Relaxed structures from a DFT study of the reaction SiH4(g) + Cl* → H* + SiH3Cl(g) (exchange with a surface group; the two bonds swap partners) at a surface Si atom on Cl-covered Si(001)-2×1, strained by −1.5% in its plane

They can include metastable forms and reference structures, such as a clean host or a free molecule. Learned potentials proposed many of the starting structures, and made any amorphous part.

A slab (Cl16H36Si113), relaxed in r2SCAN+rVV10 with the first 64 atoms held:
165
Lattice="15.1441 0 0 0 15.1441 0 0 0 27.5" pbc="T T F"
H 1.893 0.771 6
H 5.679 0.771 6
H 9.465 0.771 6
H 13.251 0.771 6
H 1.893 3.015 6
H 5.679 3.015 6
H 9.465 3.015 6
H 13.251 3.015 6
H 1.893 4.557 6
H 5.679 4.557 6
H 9.465 4.557 6
H 13.251 4.557 6
H 1.893 6.801 6
H 5.679 6.801 6
H 9.465 6.801 6
H 13.251 6.801 6
H 1.893 8.343 6
H 5.679 8.343 6
H 9.465 8.343 6
H 13.251 8.343 6
H 1.893 10.587 6
H 5.679 10.587 6
H 9.465 10.587 6
H 13.251 10.587 6
H 1.893 12.129 6
H 5.679 12.129 6
H 9.465 12.129 6
H 13.251 12.129 6
H 1.893 14.373 6
H 5.679 14.373 6
H 9.465 14.373 6
H 13.251 14.373 6
Si 1.893 1.893 6.98
Si 5.679 1.893 6.98
Si 9.465 1.893 6.98
Si 13.251 1.893 6.98
Si 1.893 5.679 6.98
Si 5.679 5.679 6.98
Si 9.465 5.679 6.98
Si 13.251 5.679 6.98
Si 1.893 9.465 6.98
Si 5.679 9.465 6.98
Si 9.465 9.465 6.98
Si 13.251 9.465 6.98
Si 1.893 13.251 6.98
Si 5.679 13.251 6.98
Si 9.465 13.251 6.98
Si 13.251 13.251 6.98
Si 0 1.893 8.354
Si 3.786 1.893 8.354
Si 7.572 1.893 8.354
Si 11.358 1.893 8.354
Si 0 5.679 8.354
Si 3.786 5.679 8.354
Si 7.572 5.679 8.354
Si 11.358 5.679 8.354
Si 0 9.465 8.354
Si 3.786 9.465 8.354
Si 7.572 9.465 8.354
Si 11.358 9.465 8.354
Si 0 13.251 8.354
Si 3.786 13.251 8.354
Si 7.572 13.251 8.354
Si 11.358 13.251 8.354
Si 3.816 0 9.726
Si 7.542 0 9.726
Si 11.388 0 9.725
Si 15.115 0 9.726
Si 3.816 3.787 9.725
Si 7.543 3.786 9.726
Si 11.387 3.787 9.726
Si 15.116 3.787 9.726
Si 3.815 7.572 9.727
Si 7.542 7.572 9.726
Si 11.388 7.572 9.726
Si 15.115 7.573 9.727
Si 3.816 11.358 9.726
Si 7.543 11.358 9.726
Si 11.388 11.359 9.725
Si 15.116 11.358 9.726
Si 1.894 0 11.028
Si 9.466 -0.001 11.027
Si 1.894 3.788 11.028
Si 9.465 3.786 11.028
Si 1.893 7.573 11.027
Si 9.465 7.571 11.027
Si 1.893 11.359 11.028
Si 9.466 11.359 11.027
Si 5.679 0 11.17
Si 13.251 0 11.169
Si 5.68 3.786 11.169
Si 13.251 3.786 11.17
Si 5.678 7.571 11.17
Si 13.251 7.572 11.17
Si 5.679 11.358 11.17
Si 13.251 11.359 11.169
Si 1.894 1.894 12.367
Si 9.465 1.892 12.367
Si 1.893 5.681 12.369
Si 9.466 5.679 12.369
Si 1.893 9.465 12.369
Si 9.464 9.465 12.365
Si 1.894 13.252 12.369
Si 9.466 13.251 12.369
Si 5.678 1.893 12.577
Si 13.252 1.893 12.576
Si 5.679 5.678 12.578
Si 13.25 5.678 12.578
Si 5.678 9.465 12.577
Si 13.251 9.465 12.575
Si 5.679 13.251 12.577
Si 13.251 13.252 12.576
Si 7.653 9.466 13.85
Si 0.081 1.892 13.851
Si 3.704 1.894 13.854
Si 7.654 1.891 13.851
Si 11.276 1.892 13.851
Si 0.08 5.679 13.854
Si 3.704 5.68 13.855
Si 7.653 5.679 13.853
Si 11.276 5.679 13.855
Si 0.08 9.465 13.852
Si 3.704 9.464 13.855
Si 11.274 9.466 13.851
Si 0.082 13.251 13.853
Si 3.705 13.251 13.854
Si 7.654 13.25 13.853
Si 11.277 13.25 13.852
Si 0.689 0 15.088
Si 3.097 0 15.087
Si 8.262 -0.001 15.087
Si 10.671 0 15.087
Si 0.688 3.785 15.086
Si 3.096 3.787 15.089
Si 8.261 3.784 15.083
Si 10.671 3.784 15.087
Si 0.688 7.573 15.087
Si 3.097 7.572 15.091
Si 8.26 7.574 15.085
Si 10.669 7.574 15.088
Si 0.689 11.358 15.086
Si 3.097 11.358 15.089
Si 8.262 11.357 15.087
Si 10.67 11.357 15.088
Cl 3.804 0.003 17.018
Cl 7.557 0 17.018
Cl 11.376 0.002 17.017
Cl 15.127 -0.001 17.02
Cl 3.801 3.79 17.021
Cl 7.538 3.774 17.01
Cl 11.385 3.775 17.015
Cl 15.123 3.786 17.017
Cl 3.796 7.573 17.025
Cl 7.534 7.583 17.01
Cl 11.385 7.579 17.015
Cl 15.13 7.572 17.02
Cl 3.807 11.361 17.019
Cl 7.556 11.356 17.019
Cl 11.375 11.355 17.019
Cl 15.121 11.359 17.015
H 9.603 5.663 18.863
H 7.373 5.72 19.809
Si 8.823 5.685 20.12
H 9.126 4.468 20.911
H 9.185 6.888 20.906
